Relaxed surfaces of Ba2B2O5 (P21/c)

Miller indices refer to the conventional cell with roughly a = 8.5 Å, b = 5.5 Å, c = 12.2 Å, beta = 92.0°. A slab's termination, or an adsorbate's site, needn't be the most stable one. Unless it was free, the lattice is the bulk crystal's, which may come from another functional.

A (001) slab (8 B, 8 Ba and 20 O atoms), relaxed in r2SCAN:
36
Lattice="5.517 0 0 0 8.4674 0 0 0 27.9781" pbc="T T F"
O 0.267 7.752 8.992
B 0.264 0.733 9.332
O 1.435 1.39 9.344
B 0.252 6.335 9.388
Ba 2.985 7.768 9.378
O 1.427 5.681 9.533
O 4.614 1.282 9.745
O 4.594 5.764 9.738
Ba 3.064 3.511 9.819
O 2.239 7.808 11.955
Ba 0.427 5.529 12.207
Ba 0.273 1.242 12.294
O 1.904 3.322 12.314
O 4.274 3.531 12.31
B 3.116 3.07 12.862
B 2.996 7.369 12.991
O 4.341 7.485 13.133
O 3.309 2.226 13.986
O 2.208 6.677 13.992
O 1.176 1.418 14.845
B 2.521 1.534 14.987
B 2.401 5.834 15.116
O 1.243 5.373 15.668
O 3.613 5.581 15.664
Ba 5.244 7.661 15.684
Ba 5.09 3.374 15.771
O 3.278 1.096 16.023
O 0.923 3.14 18.24
Ba 2.453 5.393 18.159
O 0.903 7.622 18.233
O 4.09 3.222 18.445
Ba 2.533 1.135 18.6
B 5.265 2.568 18.59
O 4.082 7.514 18.634
B 5.253 8.17 18.646
O 5.25 1.151 18.986

A (210) slab (32 B, 32 Ba and 80 O atoms), relaxed in r2SCAN:
144
Lattice="12.2298 0 0 0.3019 13.9053 0 0 0 28.8974" pbc="T T F"
O 4.516 0.505 8.041
O 6.238 2.27 8.204
O 4.56 7.402 8.345
B 5.132 1.589 8.62
O 2.395 4.266 8.575
O 2.444 10.502 8.561
Ba 4.957 4.563 8.716
B 5.206 8.399 8.747
Ba 4.653 12.06 8.742
Ba 1.848 8.044 8.84
Ba 2.087 1.478 8.891
O 0.259 3.459 9.095
B 1.197 4.543 9.118
B 1.666 11.444 9.129
O 5.766 9.437 9.197
O 2.048 12.75 9.278
O 11.737 8.917 9.356
O 8.437 12.394 9.351
O 10.809 1.84 9.453
O 4.45 2.152 9.729
B 11.28 3.082 9.732
O 7.371 5.318 9.712
O 0.86 5.736 9.701
O 0.423 11.151 9.788
Ba 8.172 2.713 9.879
B 11.675 10.103 9.991
Ba 10.838 13.283 9.969
Ba 10.624 6.506 10.078
B 7.804 13.099 10.316
B 7.297 6.431 10.448
Ba 8.194 10.04 10.386
O 10.615 3.95 10.554
O 8.244 7.416 10.555
O 6.563 12.509 10.756
O 8.043 0.272 10.932
O 10.688 10.499 10.854
O 4.57 4.866 11.302
O 6.181 6.707 11.336
O 2.223 8.428 11.42
O 1.791 1.114 11.523
O 4.48 11.841 11.537
B 5.52 12.711 11.73
B 5.083 5.973 11.871
Ba 4.655 9.184 12.118
Ba 1.982 12.487 12.083
Ba 4.326 2.31 12.183
Ba 2.028 5.699 12.185
B 1.26 8.801 12.32
B 1.218 1.98 12.382
O 7.896 2.947 12.548
O 0.239 7.802 12.466
O 11.655 13.426 12.517
O 1.765 3.188 12.699
O 10.651 6.356 12.731
O 5.575 13.675 12.676
O 7.193 9.717 12.833
O 4.516 6.584 12.953
B 11.248 7.525 13.134
O 1.279 9.936 13.061
O 0.054 1.682 13.153
Ba 10.42 3.768 13.203
B 11.283 0.651 13.262
Ba 8.15 7.237 13.388
Ba 7.782 0.393 13.517
Ba 10.952 10.947 13.492
B 7.353 3.587 13.614
B 7.327 10.736 13.721
O 8.384 11.584 13.785
O 10.667 8.368 14.016
O 10.289 0.99 14.128
O 6.203 2.933 14.165
O 7.919 4.674 14.195
O 4.613 9.231 14.702
O 6.329 10.972 14.732
O 2.242 12.915 14.77
O 1.864 5.537 14.881
O 4.147 2.321 15.113
B 5.205 3.169 15.177
B 5.179 10.319 15.284
Ba 1.58 2.959 15.406
Ba 4.75 13.512 15.38
Ba 4.382 6.668 15.509
B 1.249 13.254 15.636
Ba 2.112 10.137 15.694
O 12.477 12.223 15.745
O 11.253 3.969 15.836
B 1.284 6.38 15.764
O 8.016 7.322 15.944
O 5.339 4.188 16.064
O 6.957 0.23 16.221
O 1.881 7.549 16.167
O 10.767 10.717 16.198
O 4.635 10.959 16.35
O 0.876 0.479 16.38
O 12.292 6.103 16.431
B 11.313 11.925 16.516
B 11.271 5.104 16.577
Ba 10.504 8.206 16.713
Ba 8.206 11.596 16.715
Ba 10.55 1.418 16.815
Ba 7.877 4.721 16.779
B 7.448 7.932 17.027
B 7.011 1.194 17.167
O 8.051 2.065 17.361
O 10.741 12.791 17.374
O 10.309 5.477 17.478
O 6.351 7.198 17.561
O 7.961 9.04 17.595
O 1.844 3.406 18.044
O 4.489 13.633 17.966
O 5.968 1.396 18.141
O 4.288 6.489 18.342
O 1.917 9.955 18.344
B 5.234 7.474 18.449
Ba 4.338 3.866 18.512
B 4.728 0.806 18.581
Ba 1.907 7.399 18.819
Ba 1.694 0.622 18.928
B 0.857 3.803 18.906
Ba 4.36 11.192 19.019
O 12.108 2.754 19.109
O 11.672 8.169 19.196
O 5.161 8.587 19.185
B 1.252 10.823 19.166
O 8.082 11.754 19.168
O 1.723 12.065 19.444
O 4.095 1.512 19.546
O 0.794 4.988 19.541
O 10.484 1.155 19.619
O 6.766 4.469 19.7
B 10.866 2.461 19.768
B 11.335 9.363 19.779
O 12.272 10.446 19.802
Ba 10.445 12.427 20.007
Ba 10.684 5.861 20.057
Ba 7.878 1.845 20.156
B 7.326 5.506 20.15
Ba 7.575 9.343 20.181
O 10.087 3.404 20.336
O 10.137 9.639 20.322
B 7.4 12.316 20.278
O 7.972 6.503 20.552
O 6.293 11.635 20.694
O 8.015 13.4 20.857

A (100) slab (16 B, 16 Ba and 40 O atoms), relaxed in r2SCAN:
72
Lattice="5.517 0 0 0 12.2298 0 0 0 30.9355" pbc="T T F"
Ba 2.628 1.28 8.127
Ba 0.131 7.395 8.127
O 3.166 3.739 8.253
O 1.155 5.075 8.338
O 5.109 9.854 8.253
O 1.603 11.19 8.338
B 2.477 4.874 8.459
B 0.282 10.989 8.459
O 3.324 5.983 8.92
O 4.951 12.098 8.92
B 5.191 0.951 9.816
B 3.085 7.066 9.816
O 0.887 1.518 9.995
O 1.871 7.633 9.995
Ba 5.064 4.042 10.175
Ba 3.212 10.157 10.175
O 4.045 1.463 10.347
O 4.231 7.578 10.347
O 1.267 4.283 12.163
O 1.491 10.398 12.163
Ba 2.324 1.773 12.282
Ba 0.435 7.888 12.282
O 3.633 4.29 12.457
O 4.643 10.405 12.457
B 2.416 4.851 12.628
B 0.342 10.966 12.628
O 2.191 6.023 13.413
O 0.567 12.138 13.413
B 5.329 0.921 14.11
B 2.947 7.036 14.11
O 3.98 0.857 14.213
O 4.295 6.972 14.213
Ba 5.319 4.447 14.471
Ba 2.957 10.561 14.471
O 0.605 1.928 14.571
O 2.153 8.043 14.571
O 3.364 4.187 16.365
O 4.912 10.301 16.365
Ba 2.56 1.668 16.464
Ba 0.198 7.783 16.464
O 1.222 5.258 16.722
O 1.537 11.372 16.722
B 2.571 5.193 16.825
B 0.188 11.308 16.825
O 4.95 0.092 17.523
O 3.326 6.207 17.523
B 5.175 1.264 18.308
B 3.101 7.379 18.308
O 0.874 1.825 18.479
O 1.884 7.94 18.479
Ba 5.082 4.342 18.654
Ba 3.193 10.457 18.654
O 4.026 1.832 18.773
O 4.25 7.947 18.773
O 1.286 4.652 20.588
O 1.472 10.767 20.588
Ba 2.306 2.073 20.761
Ba 0.453 8.188 20.761
O 3.646 4.597 20.941
O 4.63 10.712 20.941
B 2.432 5.164 21.12
B 0.326 11.279 21.12
O 0.566 0.131 22.015
O 2.193 6.246 22.015
B 5.235 1.241 22.476
B 3.04 7.355 22.476
O 3.914 1.04 22.597
O 4.362 7.155 22.597
O 0.408 2.376 22.682
O 2.351 8.491 22.682
Ba 5.386 4.835 22.809
Ba 2.889 10.95 22.809

A (311) slab (40 B, 40 Ba and 100 O atoms), relaxed in r2SCAN:
180
Lattice="13.4166 0 0 -6.5308 17.4065 0 0 0 29.2939" pbc="T T F"
O 4.717 15.999 8.31
B 3.834 16.925 8.73
Ba 13.238 0.445 8.931
O 10.661 0.826 8.925
O -3.72 15.598 9.008
O -1.897 17.072 8.951
O -5.021 13.622 9.094
Ba 5.666 13.819 9.107
B -3.251 16.972 9.07
O 2.497 16.59 9.206
O 2.41 0.57 9.276
Ba 6.814 0.946 9.265
O 7.099 9.69 9.278
O 1.669 14.264 9.283
B -4.915 14.945 9.381
Ba -1.309 14.507 9.469
B 1.648 15.543 9.671
O 0.119 9.984 9.879
B 5.987 10.139 9.923
O 7.463 15.616 9.978
Ba 8.853 11.371 10.119
B -0.991 10.668 10.196
O -1.034 12.037 10.25
O 5.091 9.104 10.349
O 5.823 11.442 10.265
O 8.337 2.772 10.484
Ba 7.416 7.516 10.539
Ba 1.767 11.996 10.472
O 0.653 16.058 10.497
O -2.04 7.619 10.573
Ba 0.619 7.662 10.703
O -2.201 10.057 10.661
B -2.726 8.726 10.885
B 7.783 3.852 11.039
B 3.836 9.058 11.046
O 8.309 5.112 11.132
O 3.224 7.845 11.089
O 0.322 2.801 11.174
O 2.23 4.153 11.184
B 0.897 4.11 11.354
Ba 10.931 5.153 11.449
O 9.417 8.774 11.409
Ba 9.879 0.806 11.468
O 12.641 0.768 11.513
O 4.808 14.12 11.507
O 5.804 1.428 11.575
O 3.325 10.182 11.63
Ba 2.791 1.49 11.703
O 6.496 3.774 11.695
O 0.119 5.173 11.694
Ba 4.243 5.532 11.733
B -0.775 2.114 11.753
O -2.199 14.434 11.947
B 5.681 2.667 12.097
B 3.778 14.595 12.272
O 11.636 2.749 12.403
B -3.223 15.124 12.505
Ba 6.622 15.825 12.518
O 2.81 13.594 12.598
O -4.435 12.081 12.672
O -3.192 16.468 12.705
O 6.174 7.163 12.834
Ba 5.187 11.764 12.806
O 3.759 15.846 12.773
Ba -0.463 16.469 12.838
O 4.688 3.036 12.944
Ba -1.69 12.056 12.965
O 0.945 12.282 13.071
O -4.37 14.489 13.08
O 0.048 8.349 13.183
B 8.405 13.2 13.181
B 1.55 13.489 13.292
B 5.661 8.198 13.549
B -1.208 8.412 13.714
O 6.24 9.416 13.697
O 7.183 13.271 13.773
O 8.99 1.091 13.943
O -1.803 7.11 13.861
Ba 7.606 5.218 13.991
O 10.299 5.191 14.014
Ba 8.861 9.591 13.973
O 1.043 14.506 14.026
O -1.835 9.537 14.132
Ba 2.006 9.893 14.051
O 3.546 5.785 14.168
O 1.994 1.413 14.339
Ba 0.599 5.824 14.339
B 10.411 6.523 14.336
O 4.44 8.06 14.293
B 3.478 7.059 14.622
B 7.945 1.558 14.672
O 6.983 0.557 15.001
B 1.012 2.094 14.958
Ba 10.825 2.793 14.955
O 9.429 7.204 14.955
O 7.877 2.832 15.125
Ba 2.887 16.131 15.243
O 6.727 16.487 15.162
O 1.124 3.426 15.28
Ba 3.817 3.399 15.303
O 3.85 11.517 15.268
Ba -3.969 16.432 15.32
O -0.19 1.507 15.433
O 2.434 7.526 15.351
O -2.29 12.753 15.521
B 12.631 0.205 15.58
O -1.348 16.608 15.597
B 5.763 0.419 15.745
B 3.342 12.534 16.002
O 11.375 0.268 16.111
B -3.512 12.823 16.113
O -4.154 11.534 16.214
O 3.947 13.742 16.223
O 6.735 5.581 16.35
Ba 6.582 13.968 16.329
O 5.249 1.453 16.459
Ba 5.355 9.554 16.456
O 1.133 10.178 16.521
Ba -0.294 14.259 16.487
O 8.084 9.555 16.589
O -4.089 13.942 16.622
O 2.082 12.43 16.696
Ba -1.729 10.198 16.776
B 8.116 10.9 16.789
O -0.213 5.868 16.891
B 1.115 11.429 17.022
B 5.742 5.95 17.197
O 7.091 11.59 17.347
B -1.219 6.503 17.541
Ba 7.18 3.085 17.561
O 11.305 3.444 17.6
O 4.927 4.843 17.599
Ba 8.632 7.127 17.591
O 5.619 7.189 17.719
O 1.567 15.841 17.664
Ba 0.493 3.464 17.844
O -1.218 7.849 17.781
Ba 1.544 7.811 17.826
O 0.085 11.903 17.787
B 10.527 4.507 17.94
O -4.525 17.249 17.885
O 9.193 4.464 18.11
O 11.101 5.816 18.12
O 8.199 0.772 18.205
O 3.114 3.505 18.162
B 1.056 16.966 18.248
B 3.64 4.765 18.255
B -5.798 17.297 18.409
Ba 10.805 0.955 18.591
O 7.094 15.966 18.633
O 0.046 0.998 18.721
Ba 4.008 1.101 18.754
O 3.086 5.845 18.81
O 4.24 9.965 18.797
Ba 3.125 14.028 18.822
O -0.199 16.92 18.945
O 5.926 13.987 19.044
O -0.931 14.582 19.029
B 5.884 15.355 19.098
Ba -3.96 14.652 19.175
O -2.571 10.408 19.316
B -1.094 15.884 19.371
O 4.774 16.04 19.415
B 3.244 10.48 19.623
Ba 6.201 11.516 19.825
B -3.609 11.078 19.913
Ba 4.61 7.671 20.029
O 9.013 8.047 20.018
O 3.223 11.759 20.011
O -2.207 16.334 20.016
O 2.395 9.433 20.088
B 8.143 9.051 20.223
Ba -0.773 12.205 20.187
O -3.503 12.402 20.2
O 6.789 8.951 20.342
O 8.612 10.425 20.286
O 0.762 7.791 20.369
Ba -1.815 8.172 20.363
B 1.058 9.099 20.564
O 0.176 10.025 20.984

A (111) slab (24 B, 24 Ba and 60 O atoms), relaxed in r2SCAN:
108
Lattice="10.1062 0 0 2.6464 13.153 0 0 0 29.1699" pbc="T T F"
O 9.133 1.227 7.616
O 9.636 7.656 7.968
Ba 11.438 11.941 7.994
O 9.092 11.439 8.416
Ba 9.649 5.185 8.631
B 8.457 1.626 8.695
O 8.016 2.987 8.787
B 8.305 10.641 9.15
B 9.313 8.085 9.177
O 8.575 9.288 9.469
B 7.063 3.683 9.57
O 7.27 5.028 9.644
O 8.132 0.757 9.724
O 7.239 11.134 9.867
Ba 5.501 0.512 9.955
O 6.04 3.066 10.219
O 2.346 10.94 10.163
O 9.405 7.297 10.318
Ba 6.61 7.324 10.462
O 3.059 1.504 10.602
O 0.994 4.166 10.634
Ba 3.631 4.094 10.701
Ba 4.94 10.876 10.701
O 4.104 6.718 11.035
O 3.033 8.846 10.992
B 2.127 9.94 11.089
B 2.055 1.106 11.388
B 10.55 3.283 11.507
B 3.19 7.545 11.604
O 0.965 1.984 11.766
O 4.529 13.013 11.948
Ba 11.789 12.987 11.924
O 11.371 10.118 12.116
Ba 8.721 10.217 12.227
O 9.513 3.607 12.335
O 6.211 9.267 12.284
O 9.168 12.863 12.291
Ba 10.108 6.227 12.495
O 7.44 6.483 12.75
O 2.454 7.218 12.706
Ba 6.962 3.572 12.849
B 5.599 0.054 13.248
O 5.214 1.425 13.213
O 4.122 3.495 13.173
B 5.541 8.953 13.419
B 4.126 2.225 13.689
B 6.58 6.555 13.787
O 5.742 7.684 14.051
O 4.678 9.777 14.067
O 7.709 12.301 14.097
Ba 2.041 9.206 14.494
O 9.422 9.351 14.544
O 3.245 1.769 14.61
Ba 0.557 2.517 14.609
O 6.343 5.51 14.626
Ba 5.102 12.344 14.561
O 12.52 13.092 14.56
Ba 3.618 5.655 14.676
O 8.055 2.56 15.073
O 11.086 5.084 15.103
O 10.022 7.177 15.119
B 9.185 8.307 15.383
B 11.638 12.636 15.481
B 10.223 5.908 15.751
B 7.519 1.654 15.922
O 7.904 0.284 15.957
O 11.643 11.366 15.997
Ba 8.802 11.289 16.321
O 8.324 8.378 16.42
O 3.205 7.644 16.464
Ba 5.656 8.634 16.675
O 6.251 11.255 16.835
O 6.596 1.998 16.879
Ba 7.044 4.644 16.943
O 9.553 5.594 16.886
O 4.394 4.744 17.054
O 1.13 1.848 17.222
Ba 3.975 1.874 17.246
O 4.693 12.877 17.404
B 2.468 7.316 17.565
B 5.215 11.578 17.663
B 0.957 0.602 17.782
B 3.531 4.921 18.081
O 11.66 8.144 18.135
O 2.625 6.016 18.178
Ba 10.825 3.985 18.469
O 4.664 10.695 18.535
Ba 12.133 10.767 18.469
O 10.059 0.204 18.568
Ba 9.155 7.538 18.708
O 6.359 7.564 18.851
O 3.312 3.921 19.006
O 9.725 11.795 18.951
Ba 7.617 1.196 19.215
O 8.526 3.727 19.303
O 4.986 0.951 19.446
O 8.494 9.834 19.526
B 8.702 11.178 19.6
O 7.189 5.573 19.701
B 7.459 4.22 20.02
B 6.452 6.777 19.992
O 7.748 11.874 20.383
B 4.661 0.083 20.475
Ba 6.115 9.676 20.539
O 6.672 3.422 20.754
Ba 4.327 2.92 21.176
O 6.128 7.205 21.202
O 3.985 0.481 21.554

A (212) slab (32 B, 32 Ba and 80 O atoms), relaxed in r2SCAN with the first 56 atoms held:
144
Lattice="13.9086 0 0 -5.4204 14.1163 0 0 0 27.7341" pbc="T T F"
Ba 5.714 12.599 11.749
Ba 6.373 8.24 11.815
Ba -0.422 8.531 11.778
Ba -1.399 12.307 11.786
B 2.77 9.007 11.899
B 9.857 9.213 11.941
O 2.08 10.249 12.033
O 1.297 12.438 12.193
O 11.973 0.978 12.454
O 8.233 12.005 12.451
O 4.848 1.86 12.594
O 2.159 7.978 12.553
Ba 0.607 0.597 12.826
O 8.848 8.824 12.756
O 10.46 2.698 12.886
Ba 7.348 0.746 13.036
B 10.77 1.31 13.005
O 3.214 4.649 12.965
O 9.739 4.91 13.005
B 3.717 1.427 13.201
B 9.413 3.615 13.271
Ba 5.782 4.296 13.435
O 3.392 0.132 13.467
O 9.916 0.392 13.507
B 2.361 3.732 13.467
O 2.67 2.344 13.586
Ba -1.385 4.445 13.646
O -1.138 10.334 13.716
O 8.283 3.182 13.878
O 5.551 11.18 13.919
O 1.158 4.064 14.018
O -0.523 7.153 14.021
O 6.413 6.72 14.279
O 5.63 8.909 14.439
B -2.147 9.945 14.531
B 4.94 10.151 14.573
Ba 1.996 6.559 14.723
Ba 9.109 6.851 14.686
Ba 8.133 10.627 14.694
Ba 1.337 10.919 14.657
B -1.607 7.327 14.807
B 5.48 7.532 14.849
O -2.297 8.568 14.941
O -3.08 10.757 15.101
O 3.856 10.324 15.359
O 2.176 13.413 15.362
O 0.471 0.179 15.502
O -2.218 6.298 15.461
O 4.471 7.144 15.664
Ba 4.718 13.033 15.734
O 6.084 1.017 15.794
O 12.746 2.969 15.873
O 5.362 3.229 15.913
Ba -2.449 13.182 15.944
B 0.973 13.746 15.913
B 7.828 13.863 16.109
O 0.073 12.112 8.214
O -2.289 12.542 8.321
O 12.452 0.157 8.534
B -1.034 12.895 8.657
B 5.965 13.477 8.718
O 1.633 10.489 8.867
O 8.458 11.413 8.899
O 6.105 12.052 8.856
Ba -4.364 14.064 8.853
Ba -3.2 10.283 9.037
Ba 4.096 10.28 9.045
B 0.367 10.931 8.977
O 4.712 13.929 9.001
B 7.188 11.15 9.244
Ba 2.181 13.601 9.187
O 2.334 2.487 9.52
O -0.689 13.936 9.491
O -0.629 10.465 9.809
Ba 11.511 2.141 10.033
O 9.159 3.476 9.977
O 6.681 10.119 9.985
Ba 4.757 2.293 10.051
B 1.139 2.835 10.063
O 0.86 4.229 10.116
B 7.952 3.032 10.329
O 7.532 1.724 10.461
O 0.247 1.927 10.534
B -0.248 5.024 10.543
O 7.592 6.269 10.47
O 6.86 3.943 10.632
B 6.622 5.358 10.629
Ba 10.078 5.845 10.619
O 0.078 6.327 10.715
O -1.476 4.499 10.795
Ba 2.764 6.042 10.811
O 3.301 12.008 10.934
O 5.332 5.668 10.969
O 3.84 8.822 11.094
O -3.886 12.884 11.14
O -3.199 8.406 11.244
O -3.824 10.613 11.652
B 2.244 11.602 11.675
B -4.55 11.847 11.735
B 5.058 1.933 16.213
O 0.104 12.804 16.348
O 12.158 0.658 16.428
B 11.932 2.06 16.448
O 7.51 12.569 16.387
Ba 8.225 2.629 16.527
Ba 1.404 2.766 16.6
O 8.322 8.709 16.551
O 1.123 9.405 16.791
O 3.961 1.504 16.875
O 8.114 5.114 16.995
O 10.811 2.433 17.169
Ba 5.319 5.376 17.3
O 2.766 5.211 17.433
O 1.538 7.223 17.499
B 0.593 8.325 17.47
B 7.356 8.421 17.481
Ba 11.838 4.999 17.628
B 1.545 5.788 17.64
Ba -3.076 8.872 17.559
Ba 3.769 9.103 17.587
O 0.406 5.079 17.734
B 8.469 6.22 17.726
O 6.391 9.274 17.897
O 7.367 7.099 18.033
O 9.728 6.536 18.082
O -0.585 8.34 18.102
O 4.903 12.493 18.451
Ba 0.321 11.358 18.552
O -2.116 12.526 18.631
O 1.384 1.135 18.693
O 7.999 1.316 18.716
O -3.898 10.921 18.775
O 2.883 11.22 18.772
Ba 7.434 11.59 18.767
B -3.375 12.139 19.022
B 3.646 12.309 18.987
B 0.576 0.195 19.243
Ba 10.716 0.833 19.249
B 7.527 0.164 19.267
Ba 3.88 0.769 19.34
O 13.144 0.224 19.423
O 0.822 13.874 19.377
O -4.227 13.066 19.678
O 3.161 13.4 19.763

A (310) slab (40 B, 40 Ba and 100 O atoms), relaxed in r2SCAN:
180
Lattice="12.2298 0 0 0.3019 18.5889 0 0 0 29.8304" pbc="T T F"
O 6.214 1.003 8.282
O 2.4 2.892 8.355
Ba 4.91 3.291 8.401
O 4.808 17.823 8.489
B 5.136 0.397 8.858
B 1.242 3.345 8.874
O 0.227 2.317 8.977
O 7.257 4.202 9.128
Ba 2.084 0.36 9.172
O 0.991 4.594 9.329
Ba 10.867 5.499 9.398
O 10.758 0.841 9.682
B 11.25 2.106 9.672
O 2.426 14.15 9.74
Ba 4.654 15.697 9.683
B 7.391 5.374 9.764
O 4.498 1.141 9.883
Ba 8.142 1.778 9.875
O 8.479 6.17 9.855
O 4.583 11.067 10.063
O 2.055 16.48 10.103
B 1.661 15.175 10.169
O 8.42 16.123 10.205
O 10.579 3.144 10.274
B 5.221 12.116 10.325
O 6.27 5.921 10.543
Ba 1.875 11.815 10.478
O 5.771 13.21 10.618
Ba 10.822 17.124 10.648
O 11.757 12.733 10.801
O 4.601 4.163 10.873
O 2.438 8.047 10.901
Ba 4.964 8.448 10.936
O 0.424 15.004 10.879
B 7.797 17.007 11.019
B 5.188 5.318 11.239
B 11.681 14.004 11.247
O 0.214 7.401 11.333
B 1.225 8.439 11.322
O 8.346 18.177 11.414
Ba 2.105 5.302 11.557
O 6.558 16.517 11.572
O 0.899 9.695 11.739
Ba 8.176 14.045 11.705
O 1.812 0.579 11.83
O 7.298 9.321 11.831
O 10.805 5.891 12.032
Ba 10.686 10.611 12.041
O 10.689 14.514 12.039
Ba 4.311 1.859 12.238
O 4.699 6.117 12.239
B 11.314 7.151 12.164
O 8.261 11.48 12.339
Ba 8.234 6.896 12.425
B 7.277 10.535 12.396
B 1.224 1.597 12.491
O 7.889 2.525 12.457
O 4.479 16.01 12.466
B 5.515 16.906 12.488
O 1.744 2.853 12.569
Ba 10.433 3.456 12.934
O 10.73 8.109 12.923
O 2.218 12.652 12.942
Ba 1.992 16.79 12.88
O 11.671 17.756 13.107
O 6.178 10.972 13.232
O 5.566 18.035 13.227
O 0.06 1.42 13.31
B 7.363 3.36 13.387
O 4.558 9.151 13.421
B 11.291 0.424 13.611
Ba 4.633 13.539 13.572
O 7.948 4.53 13.75
B 5.057 10.335 13.846
B 1.266 13.203 13.761
Ba 7.776 0.214 13.919
O 6.212 2.832 14.064
O 0.218 12.266 14.065
Ba 2.015 10.141 14.23
O 7.178 14.154 14.151
O 1.863 5.512 14.288
O 1.312 14.444 14.298
O 10.289 0.918 14.388
Ba 10.962 15.5 14.563
Ba 4.38 6.762 14.673
O 10.683 10.867 14.652
O 8.378 16.168 14.707
O 4.464 11.096 14.807
B 11.254 12.104 14.82
B 7.317 15.328 14.821
B 5.214 3.261 15.009
B 1.277 6.485 15.01
O 8.068 7.493 15.024
O 4.154 2.42 15.123
O 1.849 7.722 15.178
Ba 8.152 11.827 15.158
Ba 1.569 3.089 15.267
O 2.243 17.671 15.443
O 11.22 4.145 15.532
O 10.669 13.077 15.542
Ba 10.517 8.448 15.6
O 5.354 4.435 15.679
O 12.313 6.323 15.765
O 6.319 15.757 15.766
Ba 4.756 18.375 15.912
B 7.475 8.253 15.984
B 11.266 5.386 16.07
O 4.584 14.059 16.08
B 1.24 18.165 16.219
Ba 7.899 5.05 16.259
O 7.974 9.438 16.41
B 5.169 15.229 16.444
O 12.472 17.168 16.521
O 6.966 0.554 16.604
O 6.354 7.617 16.599
O 0.861 0.833 16.724
O 10.314 5.937 16.889
O 1.802 10.48 16.908
Ba 2.099 15.133 16.897
Ba 10.54 1.799 16.95
B 7.017 1.683 17.343
O 10.788 15.736 17.262
B 11.308 16.991 17.34
O 8.053 2.579 17.365
B 5.255 8.054 17.435
Ba 4.298 11.693 17.405
O 4.643 16.064 17.373
O 4.27 7.109 17.492
O 7.832 12.472 17.592
Ba 8.22 16.73 17.592
B 1.218 11.438 17.666
O 1.842 4.074 17.792
Ba 1.846 7.978 17.79
O 1.726 12.698 17.799
O 5.234 9.268 18
O 10.72 18.01 18.001
Ba 4.356 4.544 18.125
O 11.633 8.894 18.092
O 5.973 2.072 18.259
Ba 10.427 13.286 18.274
O 4.185 0.412 18.416
B 11.307 10.15 18.508
O 12.317 11.188 18.497
B 0.851 4.585 18.583
B 7.343 13.271 18.591
B 4.735 1.582 18.812
Ba 7.568 10.141 18.894
O 10.094 10.542 18.929
O 12.108 3.585 18.951
O 0.774 5.856 19.029
O 7.931 14.426 18.957
Ba 1.709 1.464 19.182
O 6.76 5.379 19.212
O 6.262 12.668 19.287
Ba 10.657 6.774 19.353
B 7.311 6.473 19.506
O 4.111 2.465 19.625
O 1.953 15.445 19.556
O 10.477 2.109 19.727
B 10.871 3.414 19.661
O 7.949 7.522 19.768
O 8.034 17.448 19.947
O 4.053 12.419 19.976
Ba 4.39 16.811 19.955
Ba 7.878 2.892 20.147
O 10.106 4.439 20.09
B 5.141 13.215 20.067
O 1.774 17.748 20.149
B 1.282 16.483 20.158
Ba 1.664 13.089 20.432
O 11.541 13.995 20.502
O 5.275 14.387 20.702
Ba 10.448 18.229 20.659
O 12.305 16.271 20.853
B 11.29 15.244 20.957
B 7.395 18.192 20.973
O 7.724 0.766 21.341
Ba 7.622 15.298 21.429
O 10.131 15.697 21.476
O 6.318 17.586 21.548
